Relaxed structures from a DFT study of interstitial Ni at the intrinsic stacking fault on (111) in Ge (Fd-3m)

They can include metastable forms, forms that only their symmetry keeps from distorting, and reference structures, such as a clean host or a free molecule. Many lattices were held, and may come from another functional. Learned potentials proposed many of the starting structures, and made any amorphous part.

A periodic cell with the fault and a point defect at one site (192 Ge and 1 Ni atoms), relaxed in r2SCAN:
193
Lattice="12.0491 -6.9566 0 0 13.9131 0 0 0 26.2725" pbc="T T T"
Ni 5.018 1.733 1.212
Ge 12.028 -6.941 2.43
Ge 10.03 -3.473 2.439
Ge 8.016 0.008 2.435
Ge 12.037 0.005 2.439
Ge 1.987 3.489 2.445
Ge 10.056 3.476 2.448
Ge 3.991 6.965 2.428
Ge 8.027 6.951 2.439
Ge 2.009 10.44 2.439
Ge 6.033 10.42 2.448
Ge 4.009 -0.048 2.473
Ge 6.06 3.504 2.471
Ge 12.033 -4.628 3.261
Ge 6.031 -1.181 3.274
Ge 10.028 -1.153 3.256
Ge 3.979 2.34 3.296
Ge 8.052 2.322 3.273
Ge 1.991 5.805 3.26
Ge 6 5.821 3.254
Ge 10.035 5.795 3.261
Ge 0.01 9.275 3.264
Ge 4.015 9.279 3.26
Ge 8.037 9.266 3.264
Ge 1.974 12.761 3.256
Ge 2.009 -1.16 5.718
Ge 6.036 -1.175 5.73
Ge 10.043 -1.162 5.718
Ge 0.003 2.317 5.72
Ge 4.039 2.304 5.742
Ge 8.051 2.315 5.729
Ge 2.01 5.793 5.719
Ge 6.024 5.795 5.717
Ge 10.045 5.793 5.721
Ge 0.008 9.271 5.724
Ge 4.021 9.272 5.72
Ge 8.04 9.269 5.723
Ge 10.047 -5.802 6.542
Ge 8.044 -2.328 6.548
Ge 6.049 1.145 6.542
Ge 2.013 1.157 6.538
Ge 10.054 1.153 6.547
Ge 0.002 4.636 6.538
Ge 4.02 4.634 6.538
Ge 8.035 4.637 6.537
Ge 2.015 8.111 6.541
Ge 6.03 8.113 6.539
Ge 0.004 11.59 6.541
Ge 4.018 11.591 6.538
Ge 8.036 -2.324 9.002
Ge 2.007 1.158 8.996
Ge 6.028 1.155 8.999
Ge 10.045 1.156 9.002
Ge -0.001 4.635 8.996
Ge 4.016 4.636 8.996
Ge 8.033 4.636 8.995
Ge 2.01 8.113 8.997
Ge 6.025 8.114 8.996
Ge 10.042 8.112 8.998
Ge 0.001 11.592 8.998
Ge 4.016 11.593 8.995
Ge 10.044 -3.483 9.822
Ge 4.017 -0.001 9.817
Ge 8.037 -0.003 9.821
Ge 2.008 3.477 9.818
Ge 6.025 3.476 9.817
Ge 10.042 3.477 9.819
Ge 0.004 6.953 9.821
Ge 4.018 6.954 9.819
Ge 8.033 6.955 9.819
Ge 2.009 10.432 9.819
Ge 6.025 10.433 9.818
Ge 0.001 13.911 9.821
Ge 6.024 -3.479 12.294
Ge 10.042 -3.48 12.297
Ge 0 -0.001 12.296
Ge 4.017 0 12.294
Ge 8.034 -0.001 12.296
Ge 2.008 3.478 12.294
Ge 6.025 3.477 12.293
Ge 10.041 3.478 12.295
Ge 0.002 6.956 12.296
Ge 4.017 6.956 12.294
Ge 8.033 6.955 12.295
Ge 2.009 10.435 12.295
Ge 4.015 -2.319 13.12
Ge 8.031 -2.321 13.119
Ge 2.008 1.159 13.119
Ge 6.024 1.158 13.12
Ge 10.041 1.159 13.119
Ge -0.001 4.636 13.12
Ge 4.016 4.636 13.118
Ge 8.031 4.636 13.12
Ge 2.009 8.115 13.121
Ge 6.024 8.115 13.119
Ge 10.04 8.114 13.121
Ge -0.001 11.593 13.12
Ge 10.04 -5.797 15.597
Ge 4.014 -2.318 15.596
Ge 8.03 -2.318 15.595
Ge 12.047 -2.318 15.595
Ge 2.007 1.16 15.595
Ge 6.023 1.16 15.596
Ge 10.038 1.161 15.594
Ge 4.015 4.638 15.594
Ge 8.031 4.638 15.596
Ge 12.047 4.637 15.596
Ge 2.007 8.117 15.596
Ge 6.024 8.117 15.595
Ge 6.023 -3.477 16.417
Ge 10.039 -3.477 16.416
Ge 0 0 16.418
Ge 4.015 0.002 16.419
Ge 8.032 0.001 16.417
Ge 12.047 0.002 16.415
Ge 2.007 3.48 16.415
Ge 6.023 3.479 16.417
Ge 10.039 3.479 16.418
Ge 4.016 6.957 16.417
Ge 8.031 6.957 16.418
Ge 2.007 10.436 16.418
Ge 10.035 -3.477 18.871
Ge 4.012 0.001 18.876
Ge 8.029 0 18.874
Ge 12.043 0.002 18.871
Ge 2.002 3.481 18.871
Ge 6.021 3.479 18.875
Ge 10.036 3.479 18.874
Ge 4.014 6.957 18.874
Ge 8.029 6.958 18.874
Ge 12.046 6.957 18.875
Ge 2.004 10.435 18.874
Ge 6.02 10.436 18.873
Ge 8.028 -4.636 19.691
Ge 12.043 -4.635 19.687
Ge 6.022 -1.158 19.693
Ge 10.038 -1.159 19.693
Ge 4.01 2.322 19.69
Ge 8.03 2.319 19.693
Ge 12.045 2.321 19.691
Ge 2.002 5.801 19.686
Ge 6.023 5.798 19.694
Ge 10.038 5.798 19.692
Ge 4.013 9.276 19.692
Ge 2.005 12.754 19.695
Ge 12.035 -4.632 22.144
Ge 3.991 2.332 22.149
Ge 1.995 5.804 22.143
Ge 8.024 9.279 22.15
Ge 6.018 -1.156 22.153
Ge 10.036 -1.159 22.153
Ge 8.025 2.32 22.153
Ge 12.04 2.323 22.15
Ge 6.021 5.799 22.154
Ge 10.034 5.8 22.152
Ge 4.009 9.277 22.151
Ge 2.003 12.753 22.155
Ge 4.014 -2.318 22.974
Ge 8.028 -2.316 22.972
Ge 12.045 -2.317 22.973
Ge 1.988 1.163 22.963
Ge 6 1.172 22.951
Ge 10.035 1.16 22.972
Ge 8.03 4.637 22.975
Ge 12.043 4.64 22.972
Ge 4.003 4.652 22.962
Ge 1.999 8.12 22.968
Ge 6.018 8.119 22.971
Ge 10.031 8.12 22.968
Ge 8.048 -2.327 25.431
Ge 6.059 1.136 25.397
Ge 10.055 1.148 25.431
Ge 1.985 1.154 25.418
Ge 0.011 4.629 25.434
Ge 8.063 4.629 25.437
Ge 4.008 4.656 25.418
Ge 2.002 8.124 25.426
Ge 6.024 8.111 25.431
Ge 10.028 8.115 25.427
Ge 0.002 11.595 25.432
Ge 4.038 11.568 25.436
Ge 3.977 -0.029 26.221
Ge 8.052 -0.012 26.246
Ge 6.027 3.522 26.22
Ge 4.006 6.969 26.242
Ge 12.031 6.957 26.243
Ge 6.048 -3.488 26.262
Ge 10.05 -3.484 26.252
Ge 2.023 3.468 26.256
Ge 10.059 3.461 26.262
Ge 0.01 6.949 26.251
Ge 8.029 6.95 26.252
Ge 2.011 10.438 26.252

A periodic cell with the fault and a point defect at one site (192 Ge and 1 Ni atoms), relaxed in r2SCAN:
193
Lattice="12.0491 -6.9566 0 0 13.9131 0 0 0 26.2725" pbc="T T T"
Ge 6.025 -3.48 2.441
Ge 10.039 -3.478 2.44
Ge 0.001 0.001 2.436
Ge 4.016 -0.001 2.438
Ge 8.032 0.001 2.437
Ge 12.048 0.001 2.44
Ge 2.007 3.479 2.438
Ge 6.025 3.479 2.438
Ge 10.042 3.479 2.44
Ge 4.016 6.956 2.437
Ge 8.034 6.958 2.44
Ge 2.008 10.434 2.441
Ge 8.033 -4.637 3.263
Ge 2.008 -1.16 3.255
Ge 6.025 -1.16 3.255
Ge 10.039 -1.157 3.256
Ge -0.001 2.32 3.255
Ge 4.017 2.319 3.253
Ge 8.035 2.32 3.255
Ge 2.008 5.799 3.256
Ge 6.026 5.799 3.255
Ge 10.044 5.799 3.256
Ge 0.001 9.276 3.263
Ge 4.017 9.273 3.256
Ge 8.032 -4.637 5.724
Ge 12.046 -4.636 5.712
Ge 6.024 -1.162 5.713
Ge 10.035 -1.156 5.713
Ge 4.016 2.319 5.712
Ge 8.035 2.321 5.712
Ge 2.006 5.799 5.713
Ge 6.027 5.799 5.712
Ge 10.045 5.8 5.714
Ge 0 9.276 5.724
Ge 4.016 9.269 5.714
Ge 2.008 12.751 5.713
Ge 10.043 -5.796 6.54
Ge 8.032 -2.316 6.54
Ge 12.043 -2.315 6.524
Ge 2.006 1.158 6.523
Ge 6.027 1.159 6.522
Ge 10.039 1.16 6.539
Ge 4.017 4.641 6.522
Ge 8.038 4.641 6.525
Ge 2.009 8.114 6.54
Ge 6.024 8.114 6.54
Ge 0.001 11.597 6.54
Ge 4.016 11.588 6.525
Ge 10.045 -5.797 8.999
Ge 8.03 -2.314 8.999
Ge 12.041 -2.314 8.978
Ge 2.006 1.158 8.975
Ge 6.028 1.158 8.973
Ge 10.036 1.159 8.998
Ge 4.017 4.642 8.973
Ge 8.039 4.642 8.979
Ge 2.01 8.112 8.999
Ge 6.021 8.113 8.999
Ge 0.002 11.598 8.999
Ge 4.016 11.585 8.978
Ge 10.04 -3.475 9.815
Ge 0.008 0.006 9.83
Ge 4.019 -0.004 9.772
Ge 8.025 0.005 9.829
Ge 12.047 0 9.815
Ge 2.005 3.483 9.771
Ge 6.029 3.481 9.775
Ge 10.041 3.481 9.815
Ge 4.016 6.948 9.83
Ge 8.035 6.957 9.815
Ge 2.01 10.434 9.815
Ge 6.023 10.434 9.816
Ge 4.014 -0.024 12.242
Ge 1.985 3.489 12.242
Ge 6.044 3.49 12.246
Ge 10.036 -3.469 12.292
Ge 0.016 0.009 12.316
Ge 8.01 0.013 12.315
Ge 12.04 0.002 12.292
Ge 10.045 3.485 12.291
Ge 4.016 6.929 12.315
Ge 8.04 6.958 12.291
Ge 2.014 10.426 12.292
Ge 6.02 10.427 12.292
Ge 10.043 -5.788 13.119
Ge 8.022 -2.317 13.12
Ge 12.042 -2.315 13.119
Ge 2.054 1.187 13.093
Ge 5.964 1.191 13.104
Ge 10.033 1.166 13.119
Ge 4.013 4.568 13.106
Ge 8.038 4.642 13.118
Ge 2.004 8.106 13.12
Ge 6.026 8.106 13.12
Ge 0.008 11.591 13.12
Ge 4.016 11.587 13.119
Ni 3.92 2.254 14.387
Ge 10.04 -5.788 15.594
Ge 8.024 -2.319 15.595
Ge 12.044 -2.315 15.596
Ge 2.044 1.181 15.634
Ge 5.97 1.189 15.616
Ge 10.034 1.165 15.595
Ge 4.014 4.574 15.615
Ge 8.039 4.642 15.595
Ge 2.004 8.109 15.595
Ge 6.026 8.108 15.595
Ge 0.007 11.589 15.594
Ge 4.017 11.589 15.596
Ge 10.038 -3.471 16.421
Ge 0.006 0.004 16.4
Ge 8.014 0.009 16.399
Ge 12.042 0.002 16.42
Ge 10.045 3.483 16.421
Ge 4.015 6.935 16.399
Ge 8.038 6.959 16.421
Ge 2.013 10.429 16.421
Ge 6.022 10.428 16.421
Ge 4.014 -0.023 16.467
Ge 1.986 3.488 16.468
Ge 6.047 3.491 16.463
Ge 10.041 -3.476 18.878
Ge 0.008 0.005 18.866
Ge 4.019 -0.006 18.918
Ge 8.025 0.005 18.865
Ge 12.048 0 18.878
Ge 2.004 3.485 18.918
Ge 6.031 3.483 18.914
Ge 10.041 3.481 18.878
Ge 4.016 6.948 18.865
Ge 8.035 6.957 18.879
Ge 2.01 10.434 18.879
Ge 6.023 10.434 18.878
Ge 8.034 -4.637 19.695
Ge 12.044 -4.639 19.706
Ge 6.033 -1.163 19.709
Ge 10.036 -1.155 19.691
Ge 4.018 2.321 19.713
Ge 8.04 2.316 19.707
Ge 2.008 5.807 19.709
Ge 6.026 5.806 19.707
Ge 10.047 5.801 19.691
Ge 0.001 9.277 19.695
Ge 4.017 9.269 19.691
Ge 2.004 12.751 19.706
Ge 8.033 -4.637 22.156
Ge 12.045 -4.639 22.163
Ge 6.03 -1.162 22.165
Ge 10.039 -1.157 22.153
Ge 4.017 2.32 22.168
Ge 8.038 2.317 22.164
Ge 2.008 5.804 22.166
Ge 6.025 5.803 22.164
Ge 10.044 5.799 22.153
Ge 0.001 9.276 22.156
Ge 4.017 9.273 22.153
Ge 2.005 12.751 22.163
Ge 4.017 -2.321 22.974
Ge 8.037 -2.32 22.98
Ge 12.048 -2.316 22.974
Ge 2.007 1.159 22.978
Ge 6.028 1.159 22.979
Ge 10.045 1.159 22.979
Ge 4.017 4.641 22.979
Ge 8.036 4.64 22.974
Ge 12.048 4.637 22.979
Ge 2.009 8.121 22.981
Ge 6.026 8.12 22.98
Ge 10.039 8.116 22.979
Ge 10.039 -5.797 25.436
Ge 8.035 -2.32 25.437
Ge 12.048 -2.318 25.434
Ge 2.008 1.16 25.435
Ge 6.025 1.159 25.436
Ge 10.043 1.159 25.437
Ge 4.017 4.639 25.436
Ge 8.035 4.639 25.434
Ge 2.008 8.119 25.438
Ge 6.025 8.118 25.437
Ge -0.001 11.593 25.436
Ge 4.017 11.593 25.434
Ge 6.026 -3.477 26.255
Ge 10.042 -3.478 26.255
Ge 0 0 26.251
Ge 4.017 0 26.252
Ge 8.034 0 26.252
Ge 2.008 3.48 26.252
Ge 6.027 3.48 26.252
Ge 10.042 3.479 26.254
Ge 0.001 6.958 26.255
Ge 4.017 6.958 26.253
Ge 8.033 6.958 26.255
Ge 2.008 10.436 26.256

A periodic cell with the fault and a point defect at one site (192 Ge and 1 Ni atoms), relaxed in r2SCAN:
193
Lattice="12.0491 -6.9566 0 0 13.9131 0 0 0 26.2725" pbc="T T T"
Ge 10.031 -3.474 2.432
Ge 4.012 0.001 2.437
Ge 8.025 0.004 2.435
Ge 12.044 0.003 2.441
Ge 2.004 3.481 2.438
Ge 6.024 3.482 2.433
Ge 10.037 3.48 2.439
Ge 4.011 6.958 2.44
Ge 8.027 6.957 2.44
Ge 12.043 6.957 2.438
Ge 2.004 10.431 2.433
Ge 6.017 10.437 2.435
Ge 12.04 -4.633 3.247
Ge 4.018 2.324 3.247
Ge 2.004 12.749 3.248
Ge 8.024 -4.634 3.252
Ge 6.02 -1.158 3.256
Ge 10.033 -1.155 3.252
Ge 8.029 2.321 3.258
Ge 12.045 2.322 3.26
Ge 2.004 5.799 3.26
Ge 6.019 5.798 3.26
Ge 10.036 5.798 3.259
Ge 4.012 9.276 3.258
Ge 12.017 -4.62 5.704
Ge 6.022 -1.159 5.716
Ge 10.029 -1.153 5.708
Ge 4.024 2.328 5.705
Ge 8.028 2.322 5.718
Ge 12.044 2.323 5.721
Ge 2.004 5.799 5.72
Ge 6.017 5.797 5.721
Ge 10.036 5.798 5.719
Ge 4.01 9.276 5.718
Ge 8.02 9.28 5.709
Ge 2.002 12.741 5.705
Ge 1.992 1.168 6.45
Ge 4.016 -2.318 6.537
Ge 8.029 -2.318 6.537
Ge 12.036 -2.304 6.528
Ge 6.023 1.158 6.536
Ge 10.037 1.162 6.536
Ge 4.01 4.638 6.549
Ge 8.028 4.64 6.538
Ge 12.045 4.642 6.548
Ge 2.003 8.118 6.539
Ge 6.019 8.117 6.536
Ge 10.022 8.119 6.527
Ge 2.072 1.119 8.87
Ge 8.038 -2.324 8.996
Ge 12.037 -2.313 8.98
Ge 6.044 1.149 8.994
Ge 10.047 1.16 8.993
Ge 4.024 4.625 9.011
Ge 8.037 4.636 8.995
Ge 2.01 8.109 8.996
Ge 6.026 8.106 8.993
Ge 10.028 8.12 8.981
Ge 0.013 11.59 9.011
Ge 4.033 11.578 8.994
Ge 10.046 -3.482 9.818
Ge 4.041 -0.016 9.808
Ge 8.049 -0.005 9.817
Ge 1.991 3.49 9.782
Ge 6.037 3.466 9.819
Ge 10.045 3.477 9.818
Ge 0.001 6.956 9.817
Ge 4.019 6.952 9.819
Ge 8.033 6.954 9.817
Ge 12.029 6.962 9.783
Ge 2.024 10.428 9.82
Ge 6.037 10.421 9.817
Ni 1.393 1.513 11.061
Ge 10.049 -3.481 12.295
Ge 4.046 -0.017 12.304
Ge 8.053 -0.005 12.294
Ge 1.992 3.49 12.324
Ge 6.036 3.466 12.293
Ge 10.045 3.477 12.293
Ge 0.004 6.956 12.295
Ge 4.02 6.952 12.294
Ge 8.035 6.954 12.294
Ge 12.03 6.961 12.325
Ge 2.025 10.43 12.293
Ge 6.039 10.42 12.294
Ge 8.04 -2.324 13.119
Ge 12.04 -2.313 13.137
Ge 6.048 1.149 13.12
Ge 10.05 1.16 13.122
Ge 4.022 4.625 13.103
Ge 8.037 4.637 13.12
Ge 2.011 8.111 13.121
Ge 6.028 8.105 13.122
Ge 10.03 8.12 13.136
Ge 0.012 11.592 13.103
Ge 4.036 11.577 13.12
Ge 2.079 1.113 13.248
Ge 10.024 -5.788 15.608
Ge 8.028 -2.316 15.596
Ge 12.032 -2.308 15.61
Ge 6.023 1.164 15.595
Ge 10.035 1.165 15.598
Ge 4.011 4.639 15.585
Ge 8.027 4.642 15.596
Ge 12.046 4.642 15.585
Ge 2.002 8.119 15.597
Ge 6.018 8.118 15.598
Ge 4.012 11.594 15.596
Ge 1.99 1.171 15.687
Ge 6.021 -3.475 16.421
Ge 10.031 -3.472 16.433
Ge 4.022 -0.002 16.429
Ge 8.028 0.003 16.42
Ge 12.042 0.01 16.427
Ge 1.999 3.507 16.436
Ge 6.019 3.483 16.418
Ge 10.038 3.485 16.416
Ge 4.01 6.958 16.417
Ge 8.023 6.959 16.426
Ge 12.021 6.952 16.435
Ge 2.002 10.439 16.419
Ge 6.019 -3.476 18.878
Ge 10.032 -3.474 18.887
Ge 4.013 0.001 18.885
Ge 8.027 0.003 18.877
Ge 12.043 0.006 18.882
Ge 2.001 3.489 18.89
Ge 6.018 3.482 18.876
Ge 10.036 3.482 18.875
Ge 4.01 6.958 18.876
Ge 8.024 6.958 18.882
Ge 12.035 6.956 18.89
Ge 2.002 10.438 18.877
Ge 12.042 -4.633 19.7
Ge 2.002 -1.157 19.697
Ge 6.022 -1.158 19.699
Ge 10.035 -1.154 19.7
Ge 4.011 2.323 19.697
Ge 8.028 2.322 19.693
Ge 12.043 2.325 19.698
Ge 2.002 5.806 19.704
Ge 6.017 5.799 19.698
Ge 10.029 5.797 19.703
Ge 4.011 9.278 19.694
Ge 8.025 9.277 19.7
Ge 12.043 -4.635 22.158
Ge 2.002 -1.157 22.156
Ge 6.019 -1.157 22.157
Ge 10.035 -1.155 22.158
Ge 4.01 2.322 22.156
Ge 8.028 2.321 22.153
Ge 12.043 2.323 22.157
Ge 2.003 5.802 22.16
Ge 6.017 5.799 22.157
Ge 10.033 5.798 22.16
Ge 4.01 9.277 22.154
Ge 8.025 9.277 22.158
Ge 10.035 -5.795 22.975
Ge 4.011 -2.317 22.973
Ge 8.027 -2.316 22.975
Ge 12.044 -2.315 22.976
Ge 2.003 1.162 22.975
Ge 6.02 1.163 22.973
Ge 10.036 1.163 22.976
Ge 4.011 4.64 22.976
Ge 8.026 4.639 22.975
Ge 12.044 4.641 22.976
Ge 2.003 8.12 22.976
Ge 6.018 8.118 22.976
Ge 8.026 -2.316 25.432
Ge 12.043 -2.316 25.434
Ge 2.003 1.161 25.434
Ge 6.019 1.162 25.431
Ge 10.036 1.162 25.434
Ge 4.011 4.64 25.434
Ge 8.028 4.64 25.433
Ge 12.044 4.64 25.434
Ge 2.003 8.117 25.433
Ge 6.018 8.117 25.434
Ge 10.034 8.118 25.434
Ge 4.01 11.596 25.431
Ge 10.034 -3.475 26.248
Ge 8.026 0.003 26.249
Ge 6.021 3.481 26.249
Ge 2.003 10.435 26.249
Ge 6.018 10.437 26.25
Ge 12.044 -6.954 26.252
Ge 4.012 0.002 26.25
Ge 12.044 0.003 26.254
Ge 2.003 3.481 26.252
Ge 10.036 3.481 26.253
Ge 4.011 6.958 26.253
Ge 8.027 6.958 26.253

A periodic cell with the fault and a point defect at one site (192 Ge and 1 Ni atoms), relaxed in r2SCAN:
193
Lattice="12.0491 -6.9566 0 0 13.9131 0 0 0 26.2725" pbc="T T T"
Ni 2.009 0.026 1.222
Ge 8.026 0.005 2.441
Ge 2.007 3.465 2.437
Ge 10.044 3.458 2.433
Ge -0.001 6.95 2.442
Ge 4.015 6.951 2.442
Ge 8.037 6.962 2.441
Ge 2.007 10.418 2.449
Ge 6.019 10.415 2.432
Ge 10.033 -3.457 2.451
Ge 4.06 0.025 2.475
Ge 6.031 3.5 2.451
Ge 12.003 6.98 2.476
Ge 8.036 -4.634 3.263
Ge 12.034 -4.615 3.276
Ge 6.035 -1.186 3.259
Ge 10.035 -1.144 3.268
Ge 4.031 2.342 3.276
Ge 8.028 2.322 3.264
Ge 2.008 5.788 3.259
Ge 6.029 5.813 3.268
Ge 10.028 5.77 3.259
Ge 0.001 9.263 3.265
Ge 4.014 9.264 3.264
Ge 2.007 12.718 3.297
Ge 8.032 -4.626 5.723
Ge 12.041 -4.615 5.732
Ge 6.022 -1.153 5.721
Ge 2.007 -1.127 5.743
Ge 10.04 -1.144 5.727
Ge 4.021 2.343 5.732
Ge 8.031 2.33 5.724
Ge 2.007 5.806 5.721
Ge 6.024 5.812 5.727
Ge 10.04 5.803 5.721
Ge 0 9.285 5.724
Ge 4.014 9.285 5.724
Ge 10.039 -5.789 6.54
Ge 4.014 -2.307 6.541
Ge 8.034 -2.307 6.543
Ge 2.007 1.193 6.545
Ge 6.024 1.168 6.541
Ge 10.04 1.174 6.545
Ge 8.03 4.649 6.543
Ge 2.008 8.125 6.541
Ge 6.024 8.13 6.545
Ge 0 11.606 6.542
Ge 12.047 -2.299 6.55
Ge 4.017 4.658 6.55
Ge 10.038 -5.792 8.998
Ge 4.014 -2.314 8.999
Ge 8.031 -2.312 9
Ge 12.046 -2.308 9.005
Ge 2.006 1.169 9.002
Ge 6.023 1.165 8.998
Ge 10.038 1.168 9.001
Ge 4.014 4.648 9.005
Ge 8.03 4.644 9
Ge 12.047 4.642 9
Ge 2.006 8.122 8.999
Ge 6.023 8.125 9.001
Ge 12.047 -6.95 9.82
Ge 6.024 -3.47 9.823
Ge 10.04 -3.472 9.821
Ge 4.015 0.007 9.82
Ge 8.032 0.007 9.822
Ge 12.047 0.01 9.825
Ge 2.006 3.488 9.824
Ge 6.023 3.484 9.821
Ge 10.038 3.486 9.823
Ge 4.015 6.967 9.825
Ge 8.031 6.963 9.822
Ge 2.007 10.441 9.822
Ge 6.024 -3.472 12.298
Ge 10.04 -3.473 12.297
Ge 0 0.006 12.296
Ge 4.016 0.006 12.296
Ge 8.033 0.006 12.297
Ge 2.008 3.485 12.299
Ge 6.025 3.484 12.297
Ge 10.04 3.485 12.298
Ge -0.001 6.964 12.3
Ge 4.016 6.964 12.299
Ge 8.032 6.963 12.297
Ge 2.008 10.441 12.297
Ge 10.04 -5.792 13.123
Ge 4.015 -2.313 13.122
Ge 8.032 -2.313 13.122
Ge 12.047 -2.314 13.122
Ge 2.007 1.165 13.123
Ge 6.023 1.164 13.122
Ge 10.038 1.166 13.124
Ge 4.015 4.643 13.122
Ge 8.031 4.644 13.122
Ge 2.007 8.122 13.124
Ge 6.024 8.122 13.124
Ge -0.001 11.6 13.123
Ge 10.041 -5.791 15.598
Ge 4.016 -2.312 15.598
Ge 8.033 -2.313 15.598
Ge 2.008 1.166 15.599
Ge 6.024 1.165 15.598
Ge 10.04 1.166 15.599
Ge -0.001 4.643 15.597
Ge 4.016 4.643 15.597
Ge 8.032 4.644 15.598
Ge 2.008 8.121 15.599
Ge 6.024 8.122 15.599
Ge 0 11.601 15.598
Ge 6.025 -3.471 16.42
Ge 10.041 -3.472 16.419
Ge 0.001 0.006 16.421
Ge 4.017 0.006 16.421
Ge 8.033 0.006 16.42
Ge 2.009 3.485 16.42
Ge 6.025 3.484 16.419
Ge 10.041 3.486 16.421
Ge 0 6.961 16.418
Ge 4.017 6.961 16.419
Ge 8.033 6.963 16.42
Ge 2.009 10.441 16.419
Ge 6.023 -3.473 18.877
Ge 10.039 -3.475 18.876
Ge -0.001 0.005 18.879
Ge 4.016 0.005 18.878
Ge 8.032 0.004 18.877
Ge 2.008 3.483 18.877
Ge 6.025 3.481 18.875
Ge 10.041 3.483 18.878
Ge -0.001 6.958 18.874
Ge 4.016 6.958 18.874
Ge 8.032 6.961 18.877
Ge 2.008 10.437 18.875
Ge 8.032 -4.633 19.695
Ge 2.008 -1.158 19.693
Ge 6.025 -1.154 19.697
Ge 10.04 -1.157 19.694
Ge 0 2.325 19.695
Ge 4.016 2.325 19.695
Ge 8.034 2.323 19.695
Ge 2.008 5.802 19.696
Ge 6.025 5.8 19.694
Ge 10.04 5.803 19.697
Ge 0 9.276 19.69
Ge 4.017 9.276 19.69
Ge -0.001 9.268 22.147
Ge 4.017 9.268 22.147
Ge 8.03 -4.637 22.154
Ge 6.025 -1.155 22.157
Ge 10.04 -1.161 22.153
Ge 0 2.319 22.156
Ge 4.015 2.319 22.156
Ge 8.034 2.32 22.154
Ge 2.008 5.801 22.156
Ge 6.025 5.795 22.153
Ge 10.04 5.802 22.157
Ge 2.008 12.732 22.153
Ge 10.041 -5.791 22.978
Ge 8.032 -2.317 22.974
Ge 2.008 1.14 22.953
Ge 6.024 1.166 22.977
Ge 10.041 1.157 22.971
Ge 0.001 4.64 22.974
Ge 4.016 4.64 22.974
Ge 8.034 4.639 22.975
Ge 12.042 4.626 22.966
Ge 2.008 8.119 22.977
Ge 6.024 8.113 22.971
Ge 4.023 11.583 22.966
Ge 10.032 -5.758 25.44
Ge 8.028 -2.309 25.434
Ge 2.007 1.21 25.398
Ge 6.032 1.198 25.439
Ge 10.035 1.157 25.43
Ge 8.036 4.648 25.434
Ge 12.036 4.627 25.422
Ge 0 4.663 25.433
Ge 4.015 4.663 25.433
Ge 2.008 8.136 25.438
Ge 6.029 8.115 25.429
Ge 4.028 11.585 25.421
Ge 4.057 -0.012 26.222
Ge 2.008 3.509 26.248
Ge 10.034 3.47 26.246
Ge 12.009 6.944 26.225
Ge 6.031 10.428 26.246
Ge 10.044 -3.446 26.265
Ge 8.026 0.009 26.255
Ge 6.021 3.51 26.265
Ge 0 6.975 26.255
Ge 4.017 6.975 26.255
Ge 8.039 6.966 26.255
Ge 2.008 10.458 26.26
